Relaxed crystal structures

SrSn3Se4 (Cmmm), relaxed in r2SCAN+rVV10:
{"group": "Cmmm", "cell": {"a": 12.143, "b": 8.614, "c": 4.295}, "sites": [["Sr", "2a", 0, 0, 0], ["Sn", "2b", 0.5, 0, 0], ["Sn", "4f", 0.25, 0.25, 0.5], ["Se", "4g", 0.2522, 0, 0], ["Se", "4j", 0, 0.2541, 0.5]]}

SrSn3Se4 (Pm-3m), relaxed in r2SCAN+rVV10:
{"group": "Pm-3m", "cell": {"a": 6.064}, "sites": [["Sr", "1a", 0, 0, 0], ["Sn", "3c", 0, 0.5, 0.5], ["Se", "3d", 0.5, 0, 0], ["Se", "1b", 0.5, 0.5, 0.5]]}

SrSn3Se4 (R3m), relaxed in r2SCAN+rVV10:
{"group": "R3m", "cell": {"a": 8.568, "c": 10.762}, "sites": [["Sr", "3a", 0, 0, 0], ["Sn", "9b", 0.5018, 0.4982, 0.0147], ["Se", "9b", 0.4936, 0.5064, 0.4886], ["Se", "3a", 0, 0, 0.4884]]}
